Trigonal Nb2Ta2AlGa from first principles

Nb2Ta2AlGa was modelled from TiTaAl (P63/mmc; itself a constructed crystal) by replacing Ti by Nb, then making a 2 + 2 superlattice of Al and Ga (0001) planes.

How was it computed?
We optimised the atoms and lattice with plane-wave r2SCAN in VASP, keeping the symmetry. For comparison we relaxed it with PBEsol (VASP) and the machine-learned potential SevenNet-0.

Computing times, on virtual CPUs of a shared Intel Xeon server
Method | k-points | One run
r2SCAN (VASP) | 7×7×3 | 4 min on 2 CPUs
PBEsol (VASP) | 7×7×3 | 3.4 min on 1 CPU
r2SCAN+rVV10 (VASP) | 7×7×3 | 6.7 min on 2 CPUs
TASK (VASP) | 7×7×3 | 30 min on 1 CPU
SevenNet-0 | n/a | under 1 s on 1 CPU
One run is the wall time to compute the 12-atom cell from scratch, at fixed geometry with those k-points, plus any analysis of its bands, orbitals and charges, which differs between methods.

The density of states is a broadened average over interpolated bands, and can be 20% or more from the value at the Fermi level itself. The k-mesh alone can make changes of about 3% in the density of states, so its trend here is hardly resolved.

What does the calculation predict?
Property | Method and value
Formation energy (eV/atom) | r2SCAN gives −0.220, PBEsol gives −0.180, SevenNet-0 gives −0.232
Volume per atom (Å³) | r2SCAN gives 16.95, PBEsol gives 16.63, SevenNet-0 gives 17.27
Bulk modulus (GPa) | SevenNet-0 gives 167
Density of states within 0.4 eV of E_F (states/eV per atom) | r2SCAN gives 0.67, PBEsol gives 0.72

It has no band gap in r2SCAN, and the states at the Fermi level are mainly Nb d and Ta d.

What is known of its stability?
At 0 K, SevenNet-0 finds no imaginary vibration in a supercell of 48 atoms.

Where are the atoms?
The crystal is trigonal (P-3m1). Its primitive cell in extended XYZ format, in Å:
12
Lattice="4.6438 0 0 -2.3219 4.0217 0 0 0 10.8914" pbc="T T T"
Ga 0 2.681 4.115
Ga 2.322 1.341 6.776
Al 0 2.681 9.558
Al 2.322 1.341 1.333
Nb 0 2.681 1.41
Nb 0 2.681 6.842
Nb 2.322 1.341 4.049
Nb 2.322 1.341 9.481
Ta 0 0 0
Ta 0 0 5.446
Ta 0 0 2.723
Ta 0 0 8.168